Relaxed structures from a DFT study of the gas-phase oxidative addition NiCl2 + HCl → NiHCl3

They can include metastable forms and fragments. Learned potentials proposed many of the starting structures.

A free molecule (3 Cl, 1 H and 1 Ni atoms, triplet), relaxed in ωB97X-D3(BJ):
5
pbc="F F F"
Ni -0.07 0.144 0.027
Cl 0.108 -1.397 -1.461
Cl 1.315 -1.531 0.86
Cl -0.422 1.77 1.267
H -0.93 1.013 -0.692

The reactants' complex (3 Cl, 1 H and 1 Ni atoms, triplet), relaxed in ωB97X-D3(BJ):
5
pbc="F F F"
Ni 0.804 0.254 0.305
Cl 0.483 -1.6 1.296
Cl 1.622 2.073 -0.368
Cl -1.313 0.204 -0.888
H -1.597 -0.931 -0.344
